Relaxed crystal structures

Th3RuSb3 (I-4m2), relaxed in LDA:
{"group": "I-4m2", "cell": {"a": 4.509, "c": 19.378}, "sites": [["Ru", "2a", 0, 0, 0], ["Th", "4f", 0, 0.5, 0.0894], ["Sb", "4f", 0, 0.5, 0.9172], ["Sb", "2c", 0, 0.5, 0.25], ["Th", "2d", 0, 0.5, 0.75]]}
